Relaxed surfaces of Ta4NbGe3 (I4/mcm)

Miller indices refer to the conventional cell with roughly a = 6.6 Å, c = 12.0 Å. A slab's termination, or an adsorbate's site, needn't be the most stable one. Unless it was free, the lattice is the bulk crystal's, which may come from another functional.

A (112) slab (18 Ge, 6 Nb and 24 Ta atoms), relaxed in r2SCAN with the first 16 atoms held:
48
Lattice="7.6346 0 0 0 9.3797 0 0 0 25.0411" pbc="T T F"
Ge 2.377 0 11.196
Ge 2.377 4.69 11.196
Ge 6.194 5.76 11.196
Ta 0.954 7.035 11.151
Ta 3.8 7.035 11.241
Ge 6.194 8.31 11.196
Ge 5.411 2.345 12.202
Ta 0.029 0.838 12.34
Ta 0.029 3.852 12.34
Ta 2.77 2.345 12.564
Nb 4.754 0 13.046
Nb 4.754 4.69 13.046
Ta 6.738 7.035 13.529
Ta 1.844 5.528 13.753
Ta 1.844 8.541 13.753
Ge 4.097 7.035 13.89
Ge 1.475 1.084 7.325
Ge 1.475 3.605 7.325
Ge 5.302 0.043 7.6
Ge 5.302 4.647 7.6
Ta 3.843 2.345 7.793
Ta 6.717 2.345 7.804
Ge 0.757 7.035 8.309
Ta 2.879 5.484 8.684
Ta 2.879 8.585 8.684
Ta 5.546 7.035 8.873
Nb 7.604 4.702 9.244
Nb 7.604 9.367 9.244
Ta 1.949 2.345 9.821
Ta 4.7 0.851 10.125
Ta 4.7 3.839 10.125
Ge 7.001 2.345 10.269
Ta 5.702 2.345 14.809
Ge 7.182 0.004 14.855
Ge 3.292 1.057 14.919
Ge 3.292 3.633 14.919
Ge 7.182 4.686 14.855
Ta 0.956 2.345 15.05
Ta 4.86 5.474 15.916
Ta 4.86 8.596 15.916
Ta 7.581 7.035 16.165
Ge 2.676 7.035 16.447
Nb 1.753 0.06 16.71
Nb 1.753 4.63 16.71
Ta 4.052 2.345 17.135
Ta 6.617 0.985 17.226
Ta 6.617 3.705 17.226
Ge 1.291 2.345 17.928

A (213) slab (30 Ge, 10 Nb and 40 Ta atoms), relaxed in r2SCAN with the first 26 atoms held:
80
Lattice="7.6346 0 0 2.8809 14.548 0 0 0 26.2333" pbc="T T F"
Ge 7.13 12.195 11.029
Nb 1.873 7.188 11.625
Ge 4.25 2.182 12.222
Ta 4.782 12.714 12.348
Ge 8.067 3.217 12.494
Ta 6.598 7.819 12.522
Ge 10.164 14.206 12.599
Ta 3.857 9.334 12.688
Ta 2.827 4.461 12.775
Nb 9.507 11.724 12.818
Ta 5.672 4.438 12.862
Ta 7.523 14.114 12.948
Ge 8.85 9.241 13.038
Ta 1.901 1.081 13.115
Ge 8.067 5.683 13.143
Ta 6.598 10.734 13.289
Ge 4.25 6.718 13.415
Nb 6.626 1.711 14.011
Ge 4.25 11.253 14.608
Ta 1.901 7.237 14.734
Ta 3.717 2.342 14.908
Ge 8.067 12.288 14.88
Ge 7.284 8.73 14.984
Ta 0.976 3.857 15.074
Nb 6.626 6.247 15.204
Ta 2.827 13.533 15.16
Ge 5.435 10.62 7.535
Ge 6.185 14.193 7.532
Ge 10.042 13.137 7.556
Ge 4.086 5.605 7.882
Ta 7.661 9.21 7.876
Ge 3.322 2.132 7.984
Ta 1.685 4.203 8.03
Ta 6.784 5.835 8.105
Nb 4.91 8.102 8.094
Ta 2.64 10.55 8.24
Ta 5.67 0.726 8.335
Ta 0.93 0.804 8.294
Ta 7.599 12.07 8.381
Ge 7.034 3.06 8.452
Ta 1.797 7.103 8.669
Nb 4.708 12.671 9.118
Ta 4.755 3.557 9.816
Ge 7.14 7.668 9.943
Ge 3.349 8.695 10.065
Ge 2.622 5.133 10.222
Ta 9.439 13.284 10.202
Ta 3.789 0.276 10.266
Ta 5.699 9.967 10.291
Nb 1.871 2.641 10.374
Ta 8.566 9.923 10.494
Ta 7.519 5.007 10.557
Ge 1.217 0.128 10.701
Ta 4.796 6.544 10.657
Ge 3.341 11.166 10.744
Ta 6.588 1.669 10.909
Ge 5.874 3.754 15.417
Ta 4.704 8.616 15.378
Ta 9.579 10.15 15.44
Ta 5.696 13.474 15.357
Ge 5.161 0.207 15.563
Ge 1.4 1.234 15.734
Ta 3.729 5.283 15.844
Nb 6.682 10.777 16.508
Ta 6.713 1.791 16.973
Ge 1.348 5.853 17.058
Ta 3.782 11.376 17.246
Ta 2.818 8.11 17.359
Ta 7.569 8.15 17.379
Ta 8.736 12.899 17.396
Nb 3.604 0.734 17.525
Ta 1.818 3.169 17.544
Ta 6.723 4.652 17.65
Ge 5.247 6.842 17.632
Ta 3.721 14.225 17.772
Ge 4.533 3.131 17.975
Ge 8.993 10.315 18.099
Ge 5.943 12.8 18.115
Ge 5.201 9.308 18.153
Nb 3.429 5.354 18.61

A (101) slab (24 Ge, 8 Nb and 32 Ta atoms), relaxed in r2SCAN:
64
Lattice="6.6324 0 0 0 13.7535 0 0 0 26.5917" pbc="T T F"
Nb 6.462 8.903 7.651
Ge 0.882 1.251 8.009
Ta 0.889 3.866 8.029
Ge 4.052 8.085 8.03
Ta 4.2 10.761 8.001
Ta 5.382 5.774 8.707
Ta 2.08 12.616 8.711
Ge 3.326 4.226 8.991
Ge 6.589 11.195 9.017
Ge 0.969 7.099 9.084
Ge 4.201 0.361 9.157
Ta 2.156 9.477 9.393
Ta 5.6 2.618 9.455
Nb 6.608 0.004 10.315
Ta 2.202 2.127 10.283
Nb 3.293 6.852 10.318
Ta 5.563 8.998 10.254
Ta 0.994 4.734 10.549
Ta 4.312 11.636 10.54
Ge 5.763 6.512 11.157
Ge 2.42 13.383 11.167
Ta 4.409 4.172 11.512
Ta 1.072 11.032 11.522
Ge 0.005 2.599 11.905
Ge 3.324 9.477 11.854
Ta 4.379 1.109 12.157
Ta 1.053 8.003 12.194
Ge 2.436 5.747 12.493
Ge 5.749 12.62 12.493
Ta 4.395 7.397 13.239
Ta 1.069 0.522 13.274
Ta 2.247 3.156 13.318
Nb 0.003 5.29 13.295
Nb 3.313 12.142 13.296
Ta 5.554 10.035 13.352
Ge 4.2 4.812 14.099
Ge 0.881 11.685 14.099
Ta 5.57 2.57 14.435
Ta 2.263 9.429 14.398
Ge 3.312 1.079 14.687
Ge 6.625 7.955 14.738
Ta 2.245 6.399 15.069
Ta 5.539 13.26 15.08
Ge 0.896 4.049 15.425
Ge 4.186 10.92 15.435
Ta 2.323 12.697 16.042
Ta 5.637 5.795 16.052
Ta 1.114 1.551 16.308
Nb 3.341 3.674 16.277
Ta 4.385 8.434 16.337
Nb 0.023 10.58 16.273
Ta 4.348 1.06 17.137
Ta 1.16 7.955 17.199
Ge 5.748 3.317 17.435
Ge 2.347 10.333 17.507
Ge 3.359 6.237 17.574
Ge 6.623 13.206 17.6
Ta 1.237 4.816 17.88
Ta 4.567 11.658 17.885
Ge 2.434 2.427 18.583
Ta 5.749 6.671 18.59
Ge 5.897 9.347 18.562
Ta 2.428 13.565 18.563
Nb 3.487 8.529 18.94

A (310) slab (30 Ge, 10 Nb and 40 Ta atoms), relaxed in r2SCAN:
80
Lattice="12.0486 0 0 -6.0243 10.4868 0 0 0 24.2462" pbc="T T F"
Ge 0 2.062 7.295
Ge 6.024 4.263 7.521
Ge 0 5.757 7.567
Ge 6.024 0.483 7.688
Ta 4.241 2.413 7.876
Ta 7.808 2.413 7.876
Ta 3.813 5.779 7.904
Ta 8.236 5.779 7.904
Nb 0 8.305 7.918
Ge -3.167 8.447 7.889
Ge 3.167 8.447 7.889
Nb 6.024 8.356 7.92
Ta 1.783 0.466 8.384
Ta 10.265 0.466 8.384
Ta -1.817 3.75 8.434
Ta 1.817 3.75 8.434
Ge 6.024 6.273 9.403
Ta -1.826 10.114 9.583
Ta 1.826 10.114 9.583
Ta -1.826 6.617 9.651
Ta 1.826 6.617 9.651
Nb 6.024 2.15 9.927
Ge 6.024 9.952 9.911
Nb 0 2.096 10.072
Ge 3.022 2.088 10.139
Ge 9.027 2.088 10.139
Ge 0 4.718 10.061
Ta 4.184 4.577 10.327
Ta 7.864 4.577 10.327
Ta -4.224 8.042 10.414
Ta 4.224 8.042 10.414
Ge 0 8.322 10.46
Ge 6.024 0.115 11.56
Ta 1.836 0.289 11.711
Ta 10.213 0.289 11.711
Ta -1.818 3.83 11.839
Ta 1.818 3.83 11.839
Ge 6.024 3.71 12.009
Ge -3.008 6.292 12.123
Nb 0 6.292 12.123
Ge 3.008 6.292 12.123
Nb 6.024 6.292 12.123
Ge 6.024 8.874 12.237
Ta -1.818 8.754 12.407
Ta 1.818 8.754 12.407
Ta 4.189 1.809 12.536
Ta 7.86 1.809 12.536
Ge 0 1.982 12.686
Ge 0 4.262 13.786
Ta 4.224 4.542 13.833
Ta 7.824 4.542 13.833
Ta -4.184 8.007 13.919
Ta 4.184 8.007 13.919
Ge 3.002 0.009 14.108
Ge 9.046 0.009 14.108
Nb 6.024 0.001 14.174
Ge 0 7.866 14.185
Ge 6.024 2.632 14.336
Nb 6.024 10.434 14.319
Ta -1.826 5.967 14.595
Ta 1.826 5.967 14.595
Ta 1.826 2.47 14.664
Ta 10.222 2.47 14.664
Ge 6.024 6.311 14.843
Ta -1.817 8.834 15.812
Ta 1.817 8.834 15.812
Ta 4.241 1.632 15.863
Ta 7.808 1.632 15.863
Nb 6.024 4.228 16.326
Nb 0 4.279 16.328
Ta -3.813 6.805 16.342
Ta 3.813 6.805 16.342
Ge 3.167 4.137 16.358
Ge 8.882 4.137 16.358
Ta -4.241 10.172 16.37
Ta 4.241 10.172 16.37
Ge 0 1.615 16.558
Ge 0 6.827 16.68
Ge 6.024 8.321 16.726
Ge 6.024 0.035 16.952

A (114) slab (30 Ge, 10 Nb and 40 Ta atoms), relaxed in r2SCAN with the first 28 atoms held:
80
Lattice="9.3797 0 0 4.6898 11.1476 0 0 0 27.0367" pbc="T T F"
Ta 7.035 1.711 11.676
Ge 5.76 9.175 11.83
Ge 8.31 9.175 11.83
Ta 2.345 5.49 11.983
Ge 11.725 8.102 12.519
Ta 2.345 0.301 12.582
Ta 5.528 4.223 12.798
Ta 8.541 4.223 12.798
Ge 4.69 1.628 13.097
Ge 9.38 1.628 13.097
Nb 4.69 7.202 13.097
Nb 9.38 7.202 13.097
Ta 10.218 10.181 13.396
Ta 13.231 10.181 13.396
Ta 2.345 2.955 13.612
Ge 7.035 6.302 13.675
Ta 7.035 8.913 14.21
Ge 3.62 5.229 14.364
Ge 10.449 5.229 14.364
Ta 7.035 1.544 14.518
Ge 7.035 4.156 15.053
Ta 11.725 7.502 15.116
Ta 0.838 0.276 15.332
Ta 3.852 0.276 15.332
Nb 4.69 3.256 15.631
Nb 9.38 3.256 15.631
Ge 4.69 8.829 15.631
Ge 9.38 8.829 15.631
Ge 7.035 5.111 7.251
Ge 4.639 9.402 7.911
Ge 9.43 9.402 7.911
Ge 2.345 2.987 7.951
Ta 11.725 7.933 7.965
Ta 0.876 0.716 8.053
Ta 3.814 0.716 8.053
Nb 4.712 4.113 8.137
Nb 9.358 4.113 8.137
Ta 5.532 6.875 8.479
Ta 8.537 6.875 8.479
Ta 11.725 10.634 8.72
Ge 5.813 1.961 9.058
Ge 8.256 1.961 9.058
Ta 2.345 5.454 9.166
Ta 7.035 9.358 9.31
Ta 7.035 4.237 9.933
Ge 2.345 0.962 10.09
Ta 3.844 8.118 10.297
Ta 10.225 8.118 10.297
Nb 4.7 0.012 10.575
Nb 9.369 0.012 10.575
Ge 4.683 5.536 10.593
Ge 9.386 5.536 10.593
Ta 3.884 2.964 10.781
Ta 10.185 2.964 10.781
Ta 7.035 6.892 11.065
Ge 11.725 10.261 11.21
Ta 5.516 6.264 15.884
Ta 8.553 6.264 15.884
Ge 2.345 2.258 16.194
Ta 11.725 10.119 16.222
Ta 2.345 4.949 16.73
Ge 5.727 1.241 16.881
Ge 8.342 1.241 16.881
Ta 7.035 8.921 17.043
Ta 7.035 3.486 17.575
Ta 3.916 7.494 17.842
Ta 10.154 7.494 17.842
Ge 2.345 0.253 18.222
Ge 4.791 4.921 18.205
Ge 9.278 4.921 18.205
Nb 4.625 10.376 18.166
Nb 9.445 10.376 18.166
Ta 3.867 2.478 18.319
Ta 10.202 2.478 18.319
Ta 7.035 6.431 18.329
Ta 7.035 0.806 19.041
Ge 11.725 9.311 18.996
Ta 2.345 4.638 19.32
Ge 5.783 8.462 19.535
Ge 8.287 8.462 19.535

A (211) slab (24 Ge, 8 Nb and 32 Ta atoms), relaxed in r2SCAN with the first 23 atoms held:
64
Lattice="7.6346 0 0 -1.0081 12.0519 0 0 0 26.3163" pbc="T T F"
Nb 4.754 3.409 11.273
Ge 6.194 1.288 11.538
Ge -0.351 10.362 11.665
Ta 4.643 10.695 11.805
Ge 7.13 5.113 11.993
Ta 6.598 7.795 12.216
Ta 1.844 3.734 12.32
Ta 0.954 0.75 12.696
Ta 3.8 0.834 12.731
Nb 1.873 6.818 12.713
Ta 1.901 9.902 13.106
Ta 4.782 5.841 13.21
Ge 4.25 8.522 13.433
Ta 6.738 2.941 13.621
Ge 4.097 3.274 13.762
Ge 6.194 0.296 13.888
Nb 6.626 10.227 14.153
Ge 0.432 8.106 14.419
Ge 2.53 5.128 14.545
Ta -0.111 5.461 14.686
Ge 1.369 11.931 14.873
Ta 1.844 2.561 15.096
Ta 3.717 10.552 15.2
Ge 6.914 1.723 7.756
Ge -0.396 6.93 7.835
Ta 0.315 4.343 7.901
Ge 0.466 10.79 7.905
Ta 1.811 1.331 8.131
Nb 1.665 8.529 8.346
Ge 5.406 3.554 8.534
Ge 3.342 6.501 8.453
Ta 2.799 3.814 9.12
Ge 4.288 10.419 9.116
Ta 4.732 1.066 9.438
Ta 6.562 8.93 9.483
Ta 5.699 5.892 9.782
Nb 6.6 12.047 9.754
Ta 0.983 6.056 9.991
Ta -0.037 3.072 10.243
Ta 1.891 11.061 10.247
Ge 2.341 1.68 10.631
Ta 3.844 8.173 10.698
Ge 1.222 8.53 10.856
Ge 3.354 5.574 10.981
Ta 2.801 7.554 15.498
Ta 5.723 7.645 15.576
Nb 4.745 1.534 15.66
Ta -0.017 0.56 16.024
Ta 4.707 4.634 16.004
Ge 7.136 3.337 16.262
Ta 0.883 9.79 16.461
Ge 5.857 10.095 16.713
Nb 1.889 4.98 17.043
Ta 2.839 0.257 17.41
Ta 6.875 5.791 17.498
Ta 3.434 9.216 17.631
Ge 3.399 2.906 17.675
Ge 4.333 6.635 17.775
Ge 1.256 7.484 17.859
Ta 5.822 2.072 18.101
Ta 0.936 2.279 18.18
Ge 4.224 11.652 18.28
Nb 6.438 8.298 18.399
Ta -0.664 11.708 18.539

A (102) slab (30 Ge, 10 Nb and 40 Ta atoms), relaxed in r2SCAN with the first 30 atoms held:
80
Lattice="6.6324 0 0 0 17.9199 0 0 0 26.0484" pbc="T T F"
Ta 5.567 8.546 10.948
Ta 1.065 17.506 10.948
Ta 2.251 2.01 11.854
Ge 2.415 4.718 11.909
Ta 4.382 10.97 11.854
Ge 4.218 13.678 11.909
Ta 1.065 6.968 12.38
Ta 5.567 15.928 12.38
Nb 0 4.05 12.516
Ge 3.316 8.53 12.516
Nb 0 13.01 12.516
Ge 3.316 17.49 12.516
Ta 5.567 1.133 12.651
Ta 1.065 10.093 12.651
Ge 4.218 3.383 13.122
Ge 2.415 12.343 13.122
Ta 4.382 6.091 13.177
Ta 2.251 15.051 13.177
Ge 0.902 2.263 14.139
Ta 5.567 8.515 14.084
Ge 5.731 11.223 14.139
Ta 1.065 17.475 14.084
Ta 2.251 4.514 14.61
Ta 4.382 13.474 14.61
Nb 3.316 1.596 14.745
Ge 0 6.076 14.745
Nb 3.316 10.556 14.745
Ge 0 15.036 14.745
Ta 2.251 7.638 14.881
Ta 4.382 16.598 14.881
Ge 4.254 0.846 7.308
Nb 0.032 0.242 8.141
Ta 5.57 2.957 8.145
Ta 0.948 11.942 8.141
Ge 3.4 13.331 8.144
Ge 3.243 4.469 8.191
Nb 6.542 9.285 8.217
Ta 5.328 5.989 8.428
Ge 4.093 8.385 8.432
Ta 1.305 14.843 8.42
Ge 2.48 17.253 8.388
Ta 2.328 2.008 8.869
Ta 4.347 10.95 8.966
Ge 0.937 7.136 9.218
Ge 5.723 16.067 9.3
Ta 0.978 4.455 9.694
Ta 5.635 13.38 9.711
Ta 4.456 0.371 10.088
Ta 2.17 9.33 10.103
Nb 3.291 6.503 10.212
Nb 3.335 15.442 10.207
Ge 0.024 1.983 10.328
Ge 0 10.951 10.38
Ta 4.437 3.567 10.49
Ta 2.197 12.52 10.465
Ge 5.745 5.911 10.943
Ge 0.89 14.862 10.946
Ge 5.778 0.887 15.287
Ge 0.856 9.829 15.284
Ta 1.067 12.615 15.337
Ta 5.582 3.663 15.354
Ta 2.214 15.02 16.394
Ta 4.42 6.06 16.514
Ge 4.227 8.802 16.617
Ge 2.384 17.717 16.661
Ta 1.038 2.137 16.783
Ta 5.631 11.133 16.801
Nb 6.587 16.944 16.876
Ge 3.284 3.612 17.024
Ta 1.092 5.274 16.996
Nb 0.025 8.036 16.972
Ge 3.352 12.584 16.988
Ta 5.562 14.225 16.998
Ta 4.453 1.267 17.363
Ta 2.118 10.271 17.386
Ge 2.435 7.484 17.812
Ge 4.219 16.387 17.815
Ta 5.717 3.721 18.1
Ta 0.895 12.678 18.061
Ge 5.95 6.214 18.765
